Relaxed surfaces of La2Au5Ge3 (P4mm)

Miller indices refer to the conventional cell with roughly a = 4.5 Å, c = 10.6 Å. A slab's termination, or an adsorbate's site, needn't be the most stable one. Unless it was free, the lattice is the bulk crystal's, which may come from another functional.

A (103) slab (20 Au, 12 Ge and 8 La atoms), relaxed in r2SCAN with the first 20 atoms held:
40
Lattice="4.487 0 0 0 17.1176 0 0 0 25.4671" pbc="T T F"
Ge 0 0.294 6.938
Au 2.244 1.408 6.963
Au 0 2.986 7.017
Ge 2.244 8.91 6.99
Au 2.244 11.773 7.135
Au 0 10.082 7.16
Ge 0 12.947 7.352
La 2.244 15.205 7.535
La 0 6.719 7.621
Au 2.244 4.293 7.67
Au 0 16.57 9.342
Au 2.244 8.11 9.468
Ge 0 14.026 9.735
Ge 2.244 5.527 9.812
La 0 2.921 10.126
La 2.244 11.48 10.127
Ge 0 8.965 10.557
Au 2.244 0.487 10.66
Au 2.244 14.805 10.728
Au 0 6.345 10.854
Au 0 12.999 12.139
Au 2.244 4.534 12.198
Ge 2.244 2.013 12.556
Ge 0 10.24 12.729
La 2.244 7.874 12.876
La 0 16.459 12.869
Au 2.244 11.366 13.166
Ge 0 5.361 13.364
Au 2.244 14.256 13.469
Au 0 2.544 13.628
Au 0 8.941 14.984
La 0 12.674 15.337
La 2.244 3.939 15.466
Ge 0 6.35 15.731
Au 2.244 10.494 15.919
Ge 2.244 14.932 15.906
Au 2.244 7.44 15.978
Au 0 16.082 16.036
Au 2.244 0.628 16.074
Ge 0 1.774 16.111

A (103) slab (20 Au, 12 Ge and 8 La atoms), relaxed in r2SCAN with the first 20 atoms held:
40
Lattice="4.487 0 0 0 17.1176 0 0 0 25.4671" pbc="T T F"
Au 2.244 10.606 6.748
Ge 0 1.913 6.904
Au 2.244 0.763 7.035
Au 2.244 7.678 7.009
Au 0 16.194 7.015
Ge 2.244 15.035 7.165
Ge 0 6.575 7.326
La 2.244 4.125 7.457
La 0 12.775 7.543
Au 0 9.206 8.102
Au 0 2.817 9.342
Au 2.244 11.277 9.468
Au 2.244 14.076 9.535
Ge 0 5.437 9.639
La 2.244 7.952 10.069
La 0 16.51 10.069
Ge 2.244 1.999 10.383
Ge 0 10.497 10.46
Au 2.244 4.581 10.728
Au 0 13.041 10.854
Au 0 6.463 12.054
Au 2.244 14.88 12.165
Ge 0 9.043 12.409
Au 2.244 0.672 12.504
La 0 3.055 12.813
La 2.244 11.533 12.86
Ge 2.244 5.704 13.09
Ge 0 13.833 13.318
Au 0 16.43 13.398
Au 2.244 8.379 13.522
Au 2.244 4.421 15.221
La 0 6.825 15.298
La 2.244 15.218 15.356
Au 2.244 1.47 15.588
Ge 0 0.361 15.762
Ge 0 12.976 15.751
Au 0 3.069 15.852
Au 2.244 11.797 15.918
Au 0 10.124 15.979
Ge 2.244 8.959 16.053

A (103) slab with H added as an adsorbate (40 Au, 24 Ge, 1 H and 16 La atoms), relaxed in r2SCAN with the first 40 atoms held:
81
Lattice="8.9741 0 0 0 17.1176 0 0 0 25.4671" pbc="T T F"
Ge 0 0.294 6.938
Ge 4.487 0.294 6.938
Au 2.244 1.408 6.963
Au 6.731 1.408 6.963
Au 0 2.986 7.017
Au 4.487 2.986 7.017
Ge 2.244 8.91 6.99
Ge 6.731 8.91 6.99
Au 2.244 11.773 7.135
Au 6.731 11.773 7.135
Au 0 10.082 7.16
Au 4.487 10.082 7.16
Ge 0 12.947 7.352
Ge 4.487 12.947 7.352
La 2.244 15.205 7.535
La 6.731 15.205 7.535
La 0 6.719 7.621
La 4.487 6.719 7.621
Au 2.244 4.293 7.67
Au 6.731 4.293 7.67
Au 0 16.57 9.342
Au 4.487 16.57 9.342
Au 2.244 8.11 9.468
Au 6.731 8.11 9.468
Ge 0 14.026 9.735
Ge 4.487 14.026 9.735
Ge 2.244 5.527 9.812
Ge 6.731 5.527 9.812
La 0 2.921 10.126
La 4.487 2.921 10.126
La 2.244 11.48 10.127
La 6.731 11.48 10.127
Ge 0 8.965 10.557
Ge 4.487 8.965 10.557
Au 2.244 0.487 10.66
Au 6.731 0.487 10.66
Au 2.244 14.805 10.728
Au 6.731 14.805 10.728
Au 0 6.345 10.854
Au 4.487 6.345 10.854
Au 4.501 12.968 12.122
Au 8.96 12.968 12.122
Au 2.244 4.527 12.2
Au 6.731 4.537 12.2
Ge 2.244 2.003 12.562
Ge 6.731 2.013 12.555
Ge 4.496 10.246 12.741
Ge 8.965 10.246 12.741
La 6.731 7.876 12.849
La 0.009 16.463 12.846
La 4.478 16.463 12.846
La 2.244 7.883 12.921
Au 2.244 11.347 13.174
Au 6.731 11.386 13.184
Ge 0.009 5.367 13.356
Ge 4.478 5.367 13.356
Au 2.244 14.217 13.449
Au 6.731 14.28 13.469
Au 0 2.526 13.624
Au 4.487 2.526 13.624
Au 4.525 8.928 14.986
Au 8.936 8.928 14.986
La 0.019 12.673 15.362
La 4.468 12.673 15.362
La 6.731 3.941 15.452
La 2.244 3.991 15.459
Ge 0.032 6.329 15.732
Ge 4.455 6.329 15.732
Ge 2.244 14.992 15.845
Au 6.731 7.361 15.915
Au 6.731 10.529 15.933
Ge 6.731 14.902 15.921
Au 2.244 0.602 16.042
Au 2.244 7.538 15.973
Au 2.244 10.358 15.963
Au 4.51 16.101 16.03
Au 8.951 16.101 16.03
Au 6.731 0.626 16.101
Ge 0.012 1.788 16.103
Ge 4.475 1.788 16.103
H 2.244 11.97 16.52

A (103) slab with H added as an adsorbate (40 Au, 24 Ge, 1 H and 16 La atoms), relaxed in r2SCAN with the first 40 atoms held:
81
Lattice="8.9741 0 0 0 17.1176 0 0 0 25.4671" pbc="T T F"
Au 2.244 10.606 6.748
Au 6.731 10.606 6.748
Ge 0 1.913 6.904
Ge 4.487 1.913 6.904
Au 2.244 0.763 7.035
Au 6.731 0.763 7.035
Au 2.244 7.678 7.009
Au 6.731 7.678 7.009
Au 0 16.194 7.015
Au 4.487 16.194 7.015
Ge 2.244 15.035 7.165
Ge 6.731 15.035 7.165
Ge 0 6.575 7.326
Ge 4.487 6.575 7.326
La 2.244 4.125 7.457
La 6.731 4.125 7.457
La 0 12.775 7.543
La 4.487 12.775 7.543
Au 0 9.206 8.102
Au 4.487 9.206 8.102
Au 0 2.817 9.342
Au 4.487 2.817 9.342
Au 2.244 11.277 9.468
Au 6.731 11.277 9.468
Au 2.244 14.076 9.535
Au 6.731 14.076 9.535
Ge 0 5.437 9.639
Ge 4.487 5.437 9.639
La 2.244 7.952 10.069
La 6.731 7.952 10.069
La 0 16.51 10.069
La 4.487 16.51 10.069
Ge 2.244 1.999 10.383
Ge 6.731 1.999 10.383
Ge 0 10.497 10.46
Ge 4.487 10.497 10.46
Au 2.244 4.581 10.728
Au 6.731 4.581 10.728
Au 0 13.041 10.854
Au 4.487 13.041 10.854
Au 0.032 6.43 12.085
Au 4.455 6.43 12.085
Au 2.244 14.827 12.188
Au 6.731 14.85 12.176
Ge 0.001 9.023 12.402
Ge 4.486 9.023 12.402
Au 2.244 0.613 12.457
Au 6.731 0.665 12.495
La 0.037 3.063 12.818
La 4.45 3.063 12.818
La 2.244 11.494 12.846
La 6.731 11.507 12.87
Ge 2.244 5.557 13.143
Ge 6.731 5.726 13.097
Ge 0.002 13.809 13.329
Ge 4.485 13.809 13.329
Au 4.501 16.404 13.387
Au 8.96 16.404 13.387
Au 2.244 8.287 13.486
Au 6.731 8.38 13.506
Au 6.731 4.447 15.212
La 0.034 6.817 15.344
La 4.453 6.817 15.344
Au 2.244 1.578 15.375
La 6.731 15.233 15.353
La 2.244 15.257 15.353
Au 6.731 1.431 15.533
Au 2.244 4.52 15.467
Ge 0.034 0.383 15.724
Ge 4.453 0.383 15.724
Ge 0.018 13.015 15.784
Ge 4.469 13.015 15.784
Au 4.52 3.062 15.856
Au 8.941 3.062 15.856
Au 4.522 10.184 15.923
Au 8.939 10.184 15.923
Au 2.244 11.807 15.915
Au 6.731 11.862 15.945
Ge 6.731 8.946 16.032
Ge 2.244 9.049 15.953
H 2.244 5.912 16.508

A (103) slab with H added as an adsorbate (40 Au, 24 Ge, 1 H and 16 La atoms), relaxed in r2SCAN with the first 40 atoms held:
81
Lattice="8.9741 0 0 0 17.1176 0 0 0 25.4671" pbc="T T F"
Au 2.244 10.606 6.748
Au 6.731 10.606 6.748
Ge 0 1.913 6.904
Ge 4.487 1.913 6.904
Au 2.244 0.763 7.035
Au 6.731 0.763 7.035
Au 2.244 7.678 7.009
Au 6.731 7.678 7.009
Au 0 16.194 7.015
Au 4.487 16.194 7.015
Ge 2.244 15.035 7.165
Ge 6.731 15.035 7.165
Ge 0 6.575 7.326
Ge 4.487 6.575 7.326
La 2.244 4.125 7.457
La 6.731 4.125 7.457
La 0 12.775 7.543
La 4.487 12.775 7.543
Au 0 9.206 8.102
Au 4.487 9.206 8.102
Au 0 2.817 9.342
Au 4.487 2.817 9.342
Au 2.244 11.277 9.468
Au 6.731 11.277 9.468
Au 2.244 14.076 9.535
Au 6.731 14.076 9.535
Ge 0 5.437 9.639
Ge 4.487 5.437 9.639
La 2.244 7.952 10.069
La 6.731 7.952 10.069
La 0 16.51 10.069
La 4.487 16.51 10.069
Ge 2.244 1.999 10.383
Ge 6.731 1.999 10.383
Ge 0 10.497 10.46
Ge 4.487 10.497 10.46
Au 2.244 4.581 10.728
Au 6.731 4.581 10.728
Au 0 13.041 10.854
Au 4.487 13.041 10.854
Au 0.002 6.447 12.074
Au 4.485 6.447 12.074
Au 2.244 14.872 12.176
Au 6.731 14.869 12.175
Ge 0.012 9.037 12.403
Ge 4.475 9.037 12.403
Au 2.244 0.665 12.499
Au 6.731 0.657 12.492
La 0.002 3.074 12.813
La 4.485 3.074 12.813
La 6.731 11.544 12.808
La 2.244 11.518 12.857
Ge 2.244 5.689 13.105
Ge 6.731 5.668 13.102
Ge 0.014 13.816 13.328
Ge 4.473 13.816 13.328
Au 6.731 8.354 13.439
Au 0.002 16.419 13.406
Au 4.485 16.419 13.406
Au 2.244 8.381 13.535
Au 6.731 4.408 15.249
Au 2.244 4.424 15.255
La 0.001 6.773 15.303
La 4.486 6.773 15.303
La 6.731 15.233 15.349
La 2.244 15.203 15.366
Au 2.244 1.443 15.578
Au 6.731 1.459 15.635
Ge 4.488 0.35 15.767
Ge 8.973 0.35 15.767
Ge 0.046 12.967 15.783
Ge 4.441 12.967 15.783
Au 0.007 3.05 15.865
Au 4.48 3.05 15.865
Ge 6.731 9.017 15.881
Au 6.731 11.915 15.939
Au 4.51 10.123 16.004
Au 8.951 10.123 16.004
Au 2.244 11.708 15.952
Ge 2.244 8.922 16.069
H 6.731 7.487 16.587

A (103) slab with O2H added as an adsorbate (40 Au, 24 Ge, 1 H, 16 La and 2 O atoms), relaxed in r2SCAN with the first 40 atoms held:
83
Lattice="8.9741 0 0 0 17.1176 0 0 0 25.4671" pbc="T T F"
Au 2.244 10.606 6.748
Au 6.731 10.606 6.748
Ge 0 1.913 6.904
Ge 4.487 1.913 6.904
Au 2.244 0.763 7.035
Au 6.731 0.763 7.035
Au 2.244 7.678 7.009
Au 6.731 7.678 7.009
Au 0 16.194 7.015
Au 4.487 16.194 7.015
Ge 2.244 15.035 7.165
Ge 6.731 15.035 7.165
Ge 0 6.575 7.326
Ge 4.487 6.575 7.326
La 2.244 4.125 7.457
La 6.731 4.125 7.457
La 0 12.775 7.543
La 4.487 12.775 7.543
Au 0 9.206 8.102
Au 4.487 9.206 8.102
Au 0 2.817 9.342
Au 4.487 2.817 9.342
Au 2.244 11.277 9.468
Au 6.731 11.277 9.468
Au 2.244 14.076 9.535
Au 6.731 14.076 9.535
Ge 0 5.437 9.639
Ge 4.487 5.437 9.639
La 2.244 7.952 10.069
La 6.731 7.952 10.069
La 0 16.51 10.069
La 4.487 16.51 10.069
Ge 2.244 1.999 10.383
Ge 6.731 1.999 10.383
Ge 0 10.497 10.46
Ge 4.487 10.497 10.46
Au 2.244 4.581 10.728
Au 6.731 4.581 10.728
Au 0 13.041 10.854
Au 4.487 13.041 10.854
Au 0.037 6.469 12.087
Au 4.469 6.458 12.094
Au 2.23 14.831 12.188
Au 6.719 14.826 12.196
Au 6.718 0.588 12.434
Ge 4.465 9.047 12.429
Ge 0.028 9.055 12.437
Au 2.233 0.61 12.46
La 0.006 3.065 12.756
La 4.48 3.058 12.764
La 6.722 11.498 12.817
La 2.245 11.486 12.878
Ge 2.249 5.684 13.145
Ge 6.744 5.676 13.061
Ge 4.473 13.82 13.326
Ge 8.96 13.823 13.321
Au 4.469 16.437 13.448
Au 8.969 16.437 13.441
Au 6.743 8.315 13.48
Au 2.244 8.31 13.573
Au 6.698 4.031 14.912
Au 2.239 4.288 15.18
La 4.662 6.706 15.425
La 2.23 15.169 15.37
La 6.711 15.177 15.372
La 8.803 6.62 15.497
Au 6.719 1.33 15.818
Au 0.018 2.9 15.801
Au 4.437 2.884 15.822
Ge 6.672 9.204 15.845
Ge 4.497 12.925 15.759
Ge 8.924 13.004 15.787
Ge 4.476 0.218 15.881
Ge 8.952 0.211 15.871
Au 2.223 1.306 15.879
Au 4.341 10.184 15.935
Au 6.749 11.771 15.911
Au 0.086 10.079 15.973
Au 2.18 11.865 15.969
Ge 2.25 8.768 16.104
O 6.767 6.119 16.621
O 7.505 6.735 17.738
H 7.18 7.666 17.705

A (103) slab with O2H added as an adsorbate (40 Au, 24 Ge, 1 H, 16 La and 2 O atoms), relaxed in r2SCAN with the first 40 atoms held:
83
Lattice="8.9741 0 0 0 17.1176 0 0 0 25.4671" pbc="T T F"
Au 2.244 10.606 6.748
Au 6.731 10.606 6.748
Ge 0 1.913 6.904
Ge 4.487 1.913 6.904
Au 2.244 0.763 7.035
Au 6.731 0.763 7.035
Au 2.244 7.678 7.009
Au 6.731 7.678 7.009
Au 0 16.194 7.015
Au 4.487 16.194 7.015
Ge 2.244 15.035 7.165
Ge 6.731 15.035 7.165
Ge 0 6.575 7.326
Ge 4.487 6.575 7.326
La 2.244 4.125 7.457
La 6.731 4.125 7.457
La 0 12.775 7.543
La 4.487 12.775 7.543
Au 0 9.206 8.102
Au 4.487 9.206 8.102
Au 0 2.817 9.342
Au 4.487 2.817 9.342
Au 2.244 11.277 9.468
Au 6.731 11.277 9.468
Au 2.244 14.076 9.535
Au 6.731 14.076 9.535
Ge 0 5.437 9.639
Ge 4.487 5.437 9.639
La 2.244 7.952 10.069
La 6.731 7.952 10.069
La 0 16.51 10.069
La 4.487 16.51 10.069
Ge 2.244 1.999 10.383
Ge 6.731 1.999 10.383
Ge 0 10.497 10.46
Ge 4.487 10.497 10.46
Au 2.244 4.581 10.728
Au 6.731 4.581 10.728
Au 0 13.041 10.854
Au 4.487 13.041 10.854
Au 4.481 6.468 12.121
Au 8.972 6.467 12.121
Au 2.245 14.83 12.193
Au 6.733 14.812 12.203
Au 2.244 0.592 12.444
Au 6.736 0.561 12.414
Ge 4.508 9.054 12.432
Ge 8.953 9.053 12.432
La 4.502 3.054 12.768
La 8.959 3.053 12.768
La 2.244 11.526 12.829
La 6.731 11.509 12.798
Ge 2.24 5.673 13.093
Ge 6.726 5.653 13.08
Ge 0 13.812 13.34
Ge 4.491 13.814 13.339
Au 2.243 8.39 13.453
Au 0.007 16.433 13.47
Au 4.486 16.436 13.464
Au 6.73 8.272 13.552
Au 6.733 4.052 14.948
Au 2.247 4.109 15.022
La 2.248 15.155 15.376
La 6.733 15.151 15.376
La 0.064 6.583 15.575
La 4.428 6.583 15.578
Au 0.007 2.859 15.843
Au 4.485 2.857 15.841
Ge 4.516 12.904 15.8
Ge 8.951 12.899 15.8
Ge 0.003 0.174 15.916
Ge 4.489 0.176 15.909
Au 2.245 1.29 15.893
Au 6.733 1.288 15.919
Ge 2.246 8.903 15.917
Ge 6.734 9.143 15.882
Au 6.732 11.74 15.951
Au 2.248 11.841 16.018
Au 0.067 10.067 16.121
Au 4.427 10.063 16.125
O 2.245 7.079 16.488
O 6.734 6.31 16.657
H 6.736 5.895 17.527

A (103) slab (40 Au, 24 Ge and 16 La atoms), relaxed in r2SCAN with the first 40 atoms held:
80
Lattice="8.9741 0 0 0 17.1176 0 0 0 25.4671" pbc="T T F"
Au 2.244 10.606 6.748
Au 6.731 10.606 6.748
Ge 0 1.913 6.904
Ge 4.487 1.913 6.904
Au 2.244 0.763 7.035
Au 6.731 0.763 7.035
Au 2.244 7.678 7.009
Au 6.731 7.678 7.009
Au 0 16.194 7.015
Au 4.487 16.194 7.015
Ge 2.244 15.035 7.165
Ge 6.731 15.035 7.165
Ge 0 6.575 7.326
Ge 4.487 6.575 7.326
La 2.244 4.125 7.457
La 6.731 4.125 7.457
La 0 12.775 7.543
La 4.487 12.775 7.543
Au 0 9.206 8.102
Au 4.487 9.206 8.102
Au 0 2.817 9.342
Au 4.487 2.817 9.342
Au 2.244 11.277 9.468
Au 6.731 11.277 9.468
Au 2.244 14.076 9.535
Au 6.731 14.076 9.535
Ge 0 5.437 9.639
Ge 4.487 5.437 9.639
La 2.244 7.952 10.069
La 6.731 7.952 10.069
La 0 16.51 10.069
La 4.487 16.51 10.069
Ge 2.244 1.999 10.383
Ge 6.731 1.999 10.383
Ge 0 10.497 10.46
Ge 4.487 10.497 10.46
Au 2.244 4.581 10.728
Au 6.731 4.581 10.728
Au 0 13.041 10.854
Au 4.487 13.041 10.854
Au 0.01 6.453 12.064
Au 4.484 6.453 12.064
Au 2.239 14.859 12.176
Au 6.728 14.862 12.177
Ge -0.001 9.04 12.407
Ge 4.485 9.041 12.407
Au 2.242 0.66 12.497
Au 6.726 0.656 12.495
La 4.49 3.081 12.806
La 8.972 3.081 12.807
La 2.243 11.511 12.859
La 6.729 11.511 12.86
Ge 2.247 5.684 13.103
Ge 6.734 5.699 13.094
Ge 4.485 13.811 13.324
Ge 8.969 13.815 13.323
Au -0.001 16.416 13.401
Au 4.482 16.412 13.401
Au 2.242 8.37 13.512
Au 6.729 8.376 13.515
Au 2.238 4.406 15.239
Au 6.727 4.408 15.221
La 0.003 6.81 15.293
La 4.484 6.807 15.293
La 2.239 15.204 15.362
La 6.728 15.205 15.363
Au 2.24 1.446 15.598
Au 6.727 1.447 15.58
Ge 4.484 0.346 15.76
Ge 8.97 0.345 15.762
Ge 4.489 12.969 15.766
Ge 8.97 12.98 15.77
Au 4.485 3.045 15.853
Au 8.969 3.045 15.855
Au 2.238 11.787 15.929
Au 6.734 11.778 15.931
Ge 2.245 8.931 16.043
Ge 6.728 8.939 16.044
Au 0.003 10.134 15.96
Au 4.483 10.142 15.952
